Relaxed structures from a DFT study of an adlayer of PF3 on Si-terminated PtSi(011) (axes b < a < c)

They can include metastable forms and reference structures, such as a clean host or a free molecule. Learned potentials proposed many of the starting structures, and made any amorphous part.

A slab (F3PPt48Si48), relaxed in rev-vdW-DF2 with the first 48 atoms held:
100
Lattice="13.2958 0 0 -5.9615 11.8844 0 0 0 25" pbc="T T F"
Si 6.135 1.099 6
Si 12.101 1.52 6
Si 1.321 4.07 6
Si 7.286 4.491 6
Si -3.494 7.041 6
Si 2.472 7.462 6
Si 4.988 10.012 6
Si -2.342 10.433 6
Pt 3.877 0.831 6.859
Pt 8.06 2.352 6.859
Pt -0.938 3.802 6.859
Pt 3.245 5.323 6.859
Pt 7.544 6.773 6.859
Pt -1.569 8.294 6.859
Pt 2.729 9.744 6.859
Pt 6.912 11.265 6.859
Pt 10.164 0.376 7.21
Pt 1.167 1.826 7.21
Pt 5.35 3.347 7.21
Pt 9.648 4.797 7.21
Pt 0.535 6.318 7.21
Pt 4.834 7.768 7.21
Pt -4.279 9.289 7.21
Pt 0.019 10.739 7.21
Si 7.906 0.108 8.069
Si 10.422 2.658 8.069
Si 3.091 3.079 8.069
Si 5.607 5.629 8.069
Si -1.723 6.051 8.069
Si 0.793 8.601 8.069
Si 6.758 9.022 8.069
Si -4.021 11.572 8.069
Si 4.608 0.151 9.099
Si 7.124 2.701 9.099
Si -0.206 3.122 9.099
Si 2.31 5.672 9.099
Si 8.275 6.093 9.099
Si -2.505 8.643 9.099
Si 3.461 9.065 9.099
Si 5.977 11.615 9.099
Pt 0.567 0.984 9.958
Pt 4.866 2.433 9.958
Pt 9.049 3.955 9.958
Pt 0.051 5.405 9.958
Pt 4.234 6.926 9.958
Pt 8.533 8.376 9.958
Pt -0.58 9.897 9.958
Pt 3.719 11.347 9.958
Pt 6.943 0.473 10.273
Pt 11.174 1.968 10.281
Pt 2.142 3.445 10.268
Pt 6.364 4.939 10.266
Pt -2.677 6.413 10.261
Pt 1.545 7.908 10.258
Pt 5.809 9.379 10.26
Pt -3.263 10.884 10.265
Si 2.846 1.3 11.123
Si 8.924 1.67 11.102
Si -1.966 4.275 11.127
Si 4.134 4.609 11.12
Si 6.516 7.24 11.124
Si -0.689 7.584 11.121
Si 1.692 10.205 11.096
Si 7.803 10.55 11.123
Si -0.415 1.225 12.281
Si 5.54 1.647 12.275
Si 8.058 4.22 12.287
Si 0.726 4.616 12.291
Si 3.254 7.159 12.283
Si 9.211 7.594 12.294
Si -1.567 10.132 12.296
Si 4.432 10.536 12.264
Pt 10.553 0.978 13.048
Pt 1.559 2.429 13.047
Pt 5.732 3.954 13.05
Pt 10.043 5.41 13.045
Pt 0.929 6.925 13.03
Pt 5.219 8.368 13.063
Pt -3.893 9.902 13.05
Pt 0.388 11.343 13.088
Pt 3.595 0.433 13.204
Pt 7.843 1.951 13.217
Pt -1.225 3.392 13.202
Pt 3.031 4.87 13.2
Pt 7.249 6.377 13.207
Pt -1.778 7.842 13.207
Pt 2.434 9.336 13.199
Pt 6.709 10.818 13.213
Si 2.663 11.658 13.927
Si 1.316 0.181 14.169
Si 3.83 2.722 14.173
Si 9.794 3.165 14.166
Si -0.979 5.692 14.181
Si 4.969 6.106 14.175
Si 7.504 8.662 14.174
Si 0.156 9.066 14.179
P 3.295 11.369 16.093
F 4.562 10.513 16.396
F 9.573 0.765 16.928
F 2.254 10.673 17.026

A slab (F3PPt48Si48), relaxed in rev-vdW-DF2 with the first 48 atoms held:
100
Lattice="13.2958 0 0 -5.9615 11.8844 0 0 0 25" pbc="T T F"
Si 6.135 1.099 6
Si 12.101 1.52 6
Si 1.321 4.07 6
Si 7.286 4.491 6
Si -3.494 7.041 6
Si 2.472 7.462 6
Si 4.988 10.012 6
Si -2.342 10.433 6
Pt 3.877 0.831 6.859
Pt 8.06 2.352 6.859
Pt -0.938 3.802 6.859
Pt 3.245 5.323 6.859
Pt 7.544 6.773 6.859
Pt -1.569 8.294 6.859
Pt 2.729 9.744 6.859
Pt 6.912 11.265 6.859
Pt 10.164 0.376 7.21
Pt 1.167 1.826 7.21
Pt 5.35 3.347 7.21
Pt 9.648 4.797 7.21
Pt 0.535 6.318 7.21
Pt 4.834 7.768 7.21
Pt -4.279 9.289 7.21
Pt 0.019 10.739 7.21
Si 7.906 0.108 8.069
Si 10.422 2.658 8.069
Si 3.091 3.079 8.069
Si 5.607 5.629 8.069
Si -1.723 6.051 8.069
Si 0.793 8.601 8.069
Si 6.758 9.022 8.069
Si -4.021 11.572 8.069
Si 4.608 0.151 9.099
Si 7.124 2.701 9.099
Si -0.206 3.122 9.099
Si 2.31 5.672 9.099
Si 8.275 6.093 9.099
Si -2.505 8.643 9.099
Si 3.461 9.065 9.099
Si 5.977 11.615 9.099
Pt 0.567 0.984 9.958
Pt 4.866 2.433 9.958
Pt 9.049 3.955 9.958
Pt 0.051 5.405 9.958
Pt 4.234 6.926 9.958
Pt 8.533 8.376 9.958
Pt -0.58 9.897 9.958
Pt 3.719 11.347 9.958
Pt 11.182 1.97 10.247
Pt 6.96 0.472 10.262
Pt 2.14 3.449 10.27
Pt 6.362 4.939 10.25
Pt -2.669 6.418 10.267
Pt 1.551 7.909 10.264
Pt 5.81 9.391 10.271
Pt -3.292 10.888 10.273
Si 2.849 1.302 11.107
Si 8.946 1.647 11.11
Si -1.959 4.268 11.116
Si 4.136 4.608 11.127
Si 6.533 7.239 11.107
Si -0.674 7.579 11.124
Si 1.704 10.209 11.118
Si 7.763 10.57 11.227
Si -0.398 1.207 12.307
Si 5.562 1.666 12.274
Si 8.076 4.19 12.286
Si 0.739 4.613 12.293
Si 3.247 7.162 12.295
Si 9.24 7.585 12.258
Si -1.563 10.131 12.277
Si 4.43 10.524 12.27
Pt 10.553 0.972 12.968
Pt 1.584 2.424 13.038
Pt 5.743 3.969 13.035
Pt 10.059 5.396 13.041
Pt 0.922 6.923 13.046
Pt 5.258 8.345 13
Pt 0.419 11.347 13.03
Pt -3.891 9.901 13.067
Pt 3.644 0.425 13.164
Pt 7.85 1.91 13.2
Pt -1.217 3.387 13.189
Pt 3.041 4.874 13.212
Pt 7.287 6.352 13.18
Pt -1.771 7.851 13.207
Pt 2.451 9.33 13.191
Pt 6.724 10.826 13.496
Si 2.672 11.633 14.111
Si 1.476 0.248 14.233
Si 3.86 2.727 14.19
Si 9.802 3.139 14.156
Si -0.979 5.685 14.167
Si 4.995 6.12 14.158
Si 7.642 8.545 14.195
Si 0.177 9.094 14.165
P 6.096 11.071 15.688
F 4.83 10.318 16.235
F 11.769 0.618 16.265
F 7.122 10.594 16.783

A slab (F3PPt48Si48), relaxed in rev-vdW-DF2 with the first 48 atoms held:
100
Lattice="13.2958 0 0 -5.9615 11.8844 0 0 0 25" pbc="T T F"
Si 6.135 1.099 6
Si 12.101 1.52 6
Si 1.321 4.07 6
Si 7.286 4.491 6
Si -3.494 7.041 6
Si 2.472 7.462 6
Si 4.988 10.012 6
Si -2.342 10.433 6
Pt 3.877 0.831 6.859
Pt 8.06 2.352 6.859
Pt -0.938 3.802 6.859
Pt 3.245 5.323 6.859
Pt 7.544 6.773 6.859
Pt -1.569 8.294 6.859
Pt 2.729 9.744 6.859
Pt 6.912 11.265 6.859
Pt 10.164 0.376 7.21
Pt 1.167 1.826 7.21
Pt 5.35 3.347 7.21
Pt 9.648 4.797 7.21
Pt 0.535 6.318 7.21
Pt 4.834 7.768 7.21
Pt -4.279 9.289 7.21
Pt 0.019 10.739 7.21
Si 7.906 0.108 8.069
Si 10.422 2.658 8.069
Si 3.091 3.079 8.069
Si 5.607 5.629 8.069
Si -1.723 6.051 8.069
Si 0.793 8.601 8.069
Si 6.758 9.022 8.069
Si -4.021 11.572 8.069
Si 4.608 0.151 9.099
Si 7.124 2.701 9.099
Si -0.206 3.122 9.099
Si 2.31 5.672 9.099
Si 8.275 6.093 9.099
Si -2.505 8.643 9.099
Si 3.461 9.065 9.099
Si 5.977 11.615 9.099
Pt 0.567 0.984 9.958
Pt 4.866 2.433 9.958
Pt 9.049 3.955 9.958
Pt 0.051 5.405 9.958
Pt 4.234 6.926 9.958
Pt 8.533 8.376 9.958
Pt -0.58 9.897 9.958
Pt 3.719 11.347 9.958
Pt 6.949 0.47 10.258
Pt 11.179 1.962 10.273
Pt 2.135 3.446 10.266
Pt 6.353 4.941 10.259
Pt -2.678 6.413 10.281
Pt 1.545 7.911 10.261
Pt 5.804 9.391 10.265
Pt -3.27 10.887 10.268
Si 2.84 1.305 11.119
Si 8.937 1.631 11.097
Si -1.935 4.269 11.102
Si 4.124 4.613 11.124
Si 6.505 7.248 11.123
Si -0.685 7.587 11.127
Si 1.7 10.212 11.12
Si 7.794 10.554 11.124
Si -0.438 1.234 12.275
Si 5.514 1.661 12.283
Si 8.005 4.229 12.264
Si 0.733 4.638 12.287
Si 3.232 7.181 12.294
Si 9.189 7.606 12.281
Si -1.587 10.146 12.291
Si 4.372 10.57 12.296
Pt 10.013 5.415 13.048
Pt 0.906 6.946 13.044
Pt -3.915 9.911 13.047
Pt 0.385 11.363 13.03
Pt 10.538 0.976 13.088
Pt 1.538 2.439 13.05
Pt 5.714 3.96 13.063
Pt 5.209 8.388 13.05
Pt 3.567 0.436 13.199
Pt 7.827 1.905 13.2
Pt -1.198 3.428 13.216
Pt 3.024 4.882 13.207
Pt 7.235 6.391 13.213
Pt -1.807 7.854 13.202
Pt 2.42 9.354 13.206
Pt 6.683 10.835 13.204
Si 9.8 3.15 13.928
Si 1.29 0.187 14.173
Si 3.804 2.723 14.175
Si -0.989 5.717 14.166
Si 4.952 6.134 14.174
Si 7.48 8.685 14.169
Si 0.139 9.105 14.181
Si 2.646 11.632 14.18
P 9.263 3.592 16.093
F 7.935 4.351 16.396
F 10.272 4.443 16.928
F 9.099 2.352 17.028

A slab (F3PPt48Si48), relaxed in rev-vdW-DF2 with the first 48 atoms held:
100
Lattice="13.2958 0 0 -5.9615 11.8844 0 0 0 25" pbc="T T F"
Si 6.135 1.099 6
Si 12.101 1.52 6
Si 1.321 4.07 6
Si 7.286 4.491 6
Si -3.494 7.041 6
Si 2.472 7.462 6
Si 4.988 10.012 6
Si -2.342 10.433 6
Pt 3.877 0.831 6.859
Pt 8.06 2.352 6.859
Pt -0.938 3.802 6.859
Pt 3.245 5.323 6.859
Pt 7.544 6.773 6.859
Pt -1.569 8.294 6.859
Pt 2.729 9.744 6.859
Pt 6.912 11.265 6.859
Pt 10.164 0.376 7.21
Pt 1.167 1.826 7.21
Pt 5.35 3.347 7.21
Pt 9.648 4.797 7.21
Pt 0.535 6.318 7.21
Pt 4.834 7.768 7.21
Pt -4.279 9.289 7.21
Pt 0.019 10.739 7.21
Si 7.906 0.108 8.069
Si 10.422 2.658 8.069
Si 3.091 3.079 8.069
Si 5.607 5.629 8.069
Si -1.723 6.051 8.069
Si 0.793 8.601 8.069
Si 6.758 9.022 8.069
Si -4.021 11.572 8.069
Si 4.608 0.151 9.099
Si 7.124 2.701 9.099
Si -0.206 3.122 9.099
Si 2.31 5.672 9.099
Si 8.275 6.093 9.099
Si -2.505 8.643 9.099
Si 3.461 9.065 9.099
Si 5.977 11.615 9.099
Pt 0.567 0.984 9.958
Pt 4.866 2.433 9.958
Pt 9.049 3.955 9.958
Pt 0.051 5.405 9.958
Pt 4.234 6.926 9.958
Pt 8.533 8.376 9.958
Pt -0.58 9.897 9.958
Pt 3.719 11.347 9.958
Pt 6.949 0.47 10.258
Pt 11.179 1.962 10.273
Pt 2.135 3.446 10.266
Pt 6.353 4.941 10.26
Pt -2.678 6.413 10.281
Pt 1.545 7.911 10.261
Pt 5.804 9.391 10.265
Pt -3.27 10.887 10.268
Si 2.84 1.305 11.12
Si 8.937 1.631 11.097
Si -1.935 4.268 11.102
Si 4.124 4.614 11.124
Si 6.505 7.248 11.123
Si -0.685 7.587 11.127
Si 1.7 10.212 11.121
Si 7.794 10.554 11.123
Si -0.438 1.234 12.275
Si 5.513 1.662 12.283
Si 8.004 4.229 12.264
Si 0.733 4.638 12.287
Si 3.232 7.181 12.294
Si 9.188 7.606 12.282
Si -1.587 10.146 12.291
Si 4.372 10.57 12.296
Pt 1.538 2.439 13.05
Pt 10.012 5.414 13.048
Pt 0.906 6.946 13.045
Pt -3.916 9.911 13.047
Pt 0.385 11.363 13.03
Pt 10.538 0.976 13.088
Pt 5.713 3.96 13.063
Pt 5.209 8.388 13.05
Pt 3.567 0.436 13.2
Pt 7.827 1.905 13.2
Pt -1.199 3.428 13.217
Pt 3.023 4.882 13.207
Pt 7.235 6.391 13.213
Pt -1.807 7.854 13.202
Pt 2.419 9.354 13.207
Pt 6.683 10.835 13.204
Si 9.8 3.151 13.927
Si 1.29 0.188 14.173
Si 3.804 2.723 14.175
Si -0.989 5.717 14.166
Si 4.952 6.135 14.174
Si 7.48 8.685 14.169
Si 0.139 9.105 14.181
Si 2.646 11.632 14.179
P 9.263 3.586 16.094
F 7.929 4.334 16.399
F 10.266 4.443 16.928
F 9.109 2.343 17.028

A slab (F6P2Pt48Si48), relaxed in rev-vdW-DF2 with the first 48 atoms held:
104
Lattice="13.2958 0 0 -5.9615 11.8844 0 0 0 25" pbc="T T F"
Si 6.135 1.099 6
Si 12.101 1.52 6
Si 1.321 4.07 6
Si 7.286 4.491 6
Si -3.494 7.041 6
Si 2.472 7.462 6
Si 4.988 10.012 6
Si -2.342 10.433 6
Pt 3.877 0.831 6.859
Pt 8.06 2.352 6.859
Pt -0.938 3.802 6.859
Pt 3.245 5.323 6.859
Pt 7.544 6.773 6.859
Pt -1.569 8.294 6.859
Pt 2.729 9.744 6.859
Pt 6.912 11.265 6.859
Pt 10.164 0.376 7.21
Pt 1.167 1.826 7.21
Pt 5.35 3.347 7.21
Pt 9.648 4.797 7.21
Pt 0.535 6.318 7.21
Pt 4.834 7.768 7.21
Pt -4.279 9.289 7.21
Pt 0.019 10.739 7.21
Si 7.906 0.108 8.069
Si 10.422 2.658 8.069
Si 3.091 3.079 8.069
Si 5.607 5.629 8.069
Si -1.723 6.051 8.069
Si 0.793 8.601 8.069
Si 6.758 9.022 8.069
Si -4.021 11.572 8.069
Si 4.608 0.151 9.099
Si 7.124 2.701 9.099
Si -0.206 3.122 9.099
Si 2.31 5.672 9.099
Si 8.275 6.093 9.099
Si -2.505 8.643 9.099
Si 3.461 9.065 9.099
Si 5.977 11.615 9.099
Pt 0.567 0.984 9.958
Pt 4.866 2.433 9.958
Pt 9.049 3.955 9.958
Pt 0.051 5.405 9.958
Pt 4.234 6.926 9.958
Pt 8.533 8.376 9.958
Pt -0.58 9.897 9.958
Pt 3.719 11.347 9.958
Pt 6.948 0.472 10.26
Pt 11.164 1.964 10.25
Pt 2.14 3.434 10.277
Pt 6.363 4.939 10.259
Pt -2.685 6.42 10.273
Pt 1.543 7.913 10.283
Pt 5.806 9.382 10.258
Pt -3.263 10.873 10.272
Si 2.884 1.293 11.104
Si 8.933 1.644 11.125
Si -1.981 4.266 11.101
Si 4.137 4.611 11.13
Si 6.516 7.238 11.125
Si -0.706 7.612 11.106
Si 1.696 10.221 11.127
Si 7.792 10.544 11.098
Si -0.458 1.246 12.261
Si 5.555 1.672 12.294
Si 8.062 4.202 12.304
Si 0.751 4.612 12.261
Si 3.25 7.17 12.285
Si 9.19 7.601 12.285
Si -1.571 10.165 12.274
Si 4.371 10.575 12.287
Pt 10.546 0.99 13.043
Pt 5.736 3.978 13.047
Pt 0.921 6.929 13.046
Pt 5.212 8.393 13.026
Pt 0.408 11.362 13.046
Pt 1.537 2.438 13.06
Pt 10.015 5.418 13.081
Pt -3.895 9.891 13.079
Pt 3.62 0.461 13.219
Pt 7.85 1.91 13.215
Pt -1.242 3.41 13.215
Pt 3.03 4.88 13.213
Pt 7.25 6.386 13.213
Pt -1.79 7.907 13.22
Pt 2.433 9.339 13.2
Pt 6.685 10.815 13.202
Si 1.325 0.17 13.937
Si -1.009 5.735 13.934
Si 3.846 2.744 14.181
Si 9.775 3.145 14.196
Si 4.973 6.143 14.187
Si 7.475 8.665 14.184
Si 0.16 9.117 14.173
Si 2.674 11.637 14.19
P 0.798 0.618 16.102
P -0.384 5.428 16.097
F -0.523 1.392 16.416
F 0.859 4.532 16.407
F 1.811 1.464 16.94
F -0.029 6.691 16.944
F -1.443 4.755 17.032
F -5.338 11.266 17.042

A slab (F6P2Pt48Si48), relaxed in rev-vdW-DF2 with the first 48 atoms held:
104
Lattice="13.2958 0 0 -5.9615 11.8844 0 0 0 25" pbc="T T F"
Si 6.135 1.099 6
Si 12.101 1.52 6
Si 1.321 4.07 6
Si 7.286 4.491 6
Si -3.494 7.041 6
Si 2.472 7.462 6
Si 4.988 10.012 6
Si -2.342 10.433 6
Pt 3.877 0.831 6.859
Pt 8.06 2.352 6.859
Pt -0.938 3.802 6.859
Pt 3.245 5.323 6.859
Pt 7.544 6.773 6.859
Pt -1.569 8.294 6.859
Pt 2.729 9.744 6.859
Pt 6.912 11.265 6.859
Pt 10.164 0.376 7.21
Pt 1.167 1.826 7.21
Pt 5.35 3.347 7.21
Pt 9.648 4.797 7.21
Pt 0.535 6.318 7.21
Pt 4.834 7.768 7.21
Pt -4.279 9.289 7.21
Pt 0.019 10.739 7.21
Si 7.906 0.108 8.069
Si 10.422 2.658 8.069
Si 3.091 3.079 8.069
Si 5.607 5.629 8.069
Si -1.723 6.051 8.069
Si 0.793 8.601 8.069
Si 6.758 9.022 8.069
Si -4.021 11.572 8.069
Si 4.608 0.151 9.099
Si 7.124 2.701 9.099
Si -0.206 3.122 9.099
Si 2.31 5.672 9.099
Si 8.275 6.093 9.099
Si -2.505 8.643 9.099
Si 3.461 9.065 9.099
Si 5.977 11.615 9.099
Pt 0.567 0.984 9.958
Pt 4.866 2.433 9.958
Pt 9.049 3.955 9.958
Pt 0.051 5.405 9.958
Pt 4.234 6.926 9.958
Pt 8.533 8.376 9.958
Pt -0.58 9.897 9.958
Pt 3.719 11.347 9.958
Pt 6.942 0.47 10.269
Pt 11.173 1.961 10.273
Pt 2.145 3.436 10.262
Pt 6.369 4.941 10.267
Pt -2.687 6.412 10.269
Pt 1.544 7.903 10.273
Pt 5.812 9.378 10.262
Pt -3.26 10.883 10.267
Si 2.849 1.296 11.131
Si 8.919 1.673 11.099
Si -1.972 4.263 11.099
Si 4.141 4.604 11.124
Si 6.516 7.238 11.131
Si -0.71 7.615 11.1
Si 1.695 10.206 11.1
Si 7.808 10.546 11.124
Si -0.387 1.21 12.282
Si 5.541 1.658 12.282
Si 8.066 4.218 12.292
Si 0.78 4.591 12.26
Si 3.28 7.153 12.282
Si 9.209 7.6 12.282
Si -1.563 10.16 12.292
Si 4.447 10.533 12.26
Pt 10.578 0.978 13.031
Pt 0.949 6.92 13.031
Pt 1.565 2.426 13.064
Pt 5.745 3.959 13.056
Pt 10.03 5.412 13.078
Pt 5.233 8.368 13.064
Pt -3.884 9.901 13.056
Pt 0.401 11.355 13.078
Pt 3.598 0.44 13.219
Pt 7.853 1.955 13.223
Pt -1.22 3.388 13.203
Pt 3.053 4.869 13.216
Pt 7.265 6.382 13.219
Pt -1.775 7.897 13.223
Pt 2.447 9.33 13.203
Pt 6.72 10.811 13.216
Si -0.987 5.719 13.91
Si 2.681 11.661 13.91
Si 1.321 0.173 14.191
Si 3.851 2.723 14.196
Si 9.802 3.147 14.178
Si 4.988 6.116 14.191
Si 7.518 8.665 14.197
Si 0.174 9.089 14.178
P -0.352 5.44 16.078
P 3.316 11.388 16.078
F 0.91 4.573 16.376
F 4.575 10.518 16.378
F 9.612 0.78 16.914
F -0.019 6.715 16.918
F -1.392 4.75 17.02
F 2.274 10.703 17.022

A slab (F6P2Pt48Si48), relaxed in rev-vdW-DF2 with the first 48 atoms held:
104
Lattice="13.2958 0 0 -5.9615 11.8844 0 0 0 25" pbc="T T F"
Si 6.135 1.099 6
Si 12.101 1.52 6
Si 1.321 4.07 6
Si 7.286 4.491 6
Si -3.494 7.041 6
Si 2.472 7.462 6
Si 4.988 10.012 6
Si -2.342 10.433 6
Pt 3.877 0.831 6.859
Pt 8.06 2.352 6.859
Pt -0.938 3.802 6.859
Pt 3.245 5.323 6.859
Pt 7.544 6.773 6.859
Pt -1.569 8.294 6.859
Pt 2.729 9.744 6.859
Pt 6.912 11.265 6.859
Pt 10.164 0.376 7.21
Pt 1.167 1.826 7.21
Pt 5.35 3.347 7.21
Pt 9.648 4.797 7.21
Pt 0.535 6.318 7.21
Pt 4.834 7.768 7.21
Pt -4.279 9.289 7.21
Pt 0.019 10.739 7.21
Si 7.906 0.108 8.069
Si 10.422 2.658 8.069
Si 3.091 3.079 8.069
Si 5.607 5.629 8.069
Si -1.723 6.051 8.069
Si 0.793 8.601 8.069
Si 6.758 9.022 8.069
Si -4.021 11.572 8.069
Si 4.608 0.151 9.099
Si 7.124 2.701 9.099
Si -0.206 3.122 9.099
Si 2.31 5.672 9.099
Si 8.275 6.093 9.099
Si -2.505 8.643 9.099
Si 3.461 9.065 9.099
Si 5.977 11.615 9.099
Pt 0.567 0.984 9.958
Pt 4.866 2.433 9.958
Pt 9.049 3.955 9.958
Pt 0.051 5.405 9.958
Pt 4.234 6.926 9.958
Pt 8.533 8.376 9.958
Pt -0.58 9.897 9.958
Pt 3.719 11.347 9.958
Pt 6.955 0.47 10.262
Pt 11.176 1.963 10.257
Pt 2.14 3.434 10.253
Pt 6.363 4.937 10.256
Pt -2.681 6.406 10.266
Pt 1.551 7.909 10.281
Pt 5.8 9.386 10.273
Pt -3.268 10.879 10.281
Si 2.852 1.3 11.131
Si 8.944 1.639 11.12
Si -1.97 4.257 11.1
Si 4.131 4.608 11.123
Si 6.505 7.232 11.102
Si -0.697 7.608 11.101
Si 1.701 10.215 11.13
Si 7.781 10.58 11.102
Si -0.402 1.236 12.284
Si 5.548 1.651 12.296
Si 8.083 4.179 12.296
Si 0.776 4.598 12.272
Si 3.266 7.157 12.292
Si 9.245 7.568 12.253
Si -1.552 10.157 12.281
Si 4.394 10.561 12.278
Pt 10.566 0.982 13.032
Pt 5.757 3.957 13.03
Pt -3.881 9.892 13.049
Pt 0.425 11.351 13.041
Pt 1.57 2.431 13.057
Pt 10.026 5.398 13.091
Pt 0.939 6.923 13.051
Pt 5.212 8.375 13.081
Pt 3.596 0.426 13.208
Pt 7.857 1.895 13.206
Pt -1.229 3.395 13.208
Pt 3.057 4.869 13.221
Pt 7.261 6.366 13.205
Pt -1.77 7.892 13.219
Pt 2.456 9.337 13.206
Pt 6.699 10.859 13.215
Si -0.989 5.715 13.93
Si 7.487 8.687 13.934
Si 1.319 0.182 14.176
Si 3.858 2.72 14.195
Si 9.792 3.116 14.191
Si 4.987 6.104 14.186
Si 0.181 9.112 14.173
Si 2.701 11.636 14.186
P -0.417 5.452 16.114
P 8.116 8.393 16.096
F 9.373 7.519 16.416
F 0.827 4.577 16.458
F -0.093 6.735 16.946
F -4.845 9.667 16.937
F -1.492 4.788 17.036
F 7.066 7.711 17.033

A slab (F6P2Pt48Si48), relaxed in rev-vdW-DF2 with the first 48 atoms held:
104
Lattice="13.2958 0 0 -5.9615 11.8844 0 0 0 25" pbc="T T F"
Si 6.135 1.099 6
Si 12.101 1.52 6
Si 1.321 4.07 6
Si 7.286 4.491 6
Si -3.494 7.041 6
Si 2.472 7.462 6
Si 4.988 10.012 6
Si -2.342 10.433 6
Pt 3.877 0.831 6.859
Pt 8.06 2.352 6.859
Pt -0.938 3.802 6.859
Pt 3.245 5.323 6.859
Pt 7.544 6.773 6.859
Pt -1.569 8.294 6.859
Pt 2.729 9.744 6.859
Pt 6.912 11.265 6.859
Pt 10.164 0.376 7.21
Pt 1.167 1.826 7.21
Pt 5.35 3.347 7.21
Pt 9.648 4.797 7.21
Pt 0.535 6.318 7.21
Pt 4.834 7.768 7.21
Pt -4.279 9.289 7.21
Pt 0.019 10.739 7.21
Si 7.906 0.108 8.069
Si 10.422 2.658 8.069
Si 3.091 3.079 8.069
Si 5.607 5.629 8.069
Si -1.723 6.051 8.069
Si 0.793 8.601 8.069
Si 6.758 9.022 8.069
Si -4.021 11.572 8.069
Si 4.608 0.151 9.099
Si 7.124 2.701 9.099
Si -0.206 3.122 9.099
Si 2.31 5.672 9.099
Si 8.275 6.093 9.099
Si -2.505 8.643 9.099
Si 3.461 9.065 9.099
Si 5.977 11.615 9.099
Pt 0.567 0.984 9.958
Pt 4.866 2.433 9.958
Pt 9.049 3.955 9.958
Pt 0.051 5.405 9.958
Pt 4.234 6.926 9.958
Pt 8.533 8.376 9.958
Pt -0.58 9.897 9.958
Pt 3.719 11.347 9.958
Pt 6.948 0.474 10.256
Pt 11.177 1.964 10.273
Pt 2.132 3.442 10.256
Pt 6.355 4.933 10.266
Pt -2.68 6.414 10.281
Pt 1.536 7.909 10.253
Pt 5.801 9.389 10.281
Pt -3.272 10.884 10.262
Si 2.843 1.302 11.12
Si 8.935 1.629 11.102
Si -1.94 4.271 11.102
Si 4.115 4.604 11.1
Si 6.539 7.245 11.101
Si -0.69 7.589 11.131
Si 1.693 10.216 11.123
Si 7.794 10.557 11.13
Si -0.438 1.235 12.277
Si 5.499 1.671 12.296
Si 8.007 4.229 12.254
Si 0.711 4.651 12.284
Si 3.189 7.211 12.272
Si 9.201 7.624 12.281
Si -1.586 10.156 12.296
Si 4.359 10.585 12.292
Pt 1.528 2.457 13.031
Pt 10.008 5.423 13.05
Pt -3.914 9.926 13.04
Pt 0.382 11.377 13.03
Pt 10.536 0.986 13.08
Pt 5.717 3.954 13.092
Pt 0.896 6.95 13.056
Pt 5.194 8.4 13.05
Pt 3.559 0.445 13.205
Pt 7.822 1.916 13.206
Pt -1.205 3.429 13.215
Pt 3.011 4.88 13.208
Pt 7.274 6.414 13.219
Pt -1.805 7.861 13.208
Pt 2.408 9.372 13.22
Pt 6.671 10.838 13.207
Si 9.796 3.159 13.935
Si 4.978 6.135 13.931
Si 1.282 0.203 14.185
Si 3.782 2.722 14.192
Si -1.002 5.717 14.176
Si 7.49 8.705 14.174
Si 0.129 9.124 14.194
Si 2.647 11.651 14.186
P 9.254 3.599 16.095
P 4.459 6.558 16.103
F 7.912 4.34 16.406
F 3.124 7.302 16.416
F 10.245 4.468 16.934
F 5.46 7.418 16.941
F 9.104 2.36 17.038
F 4.312 5.314 17.039
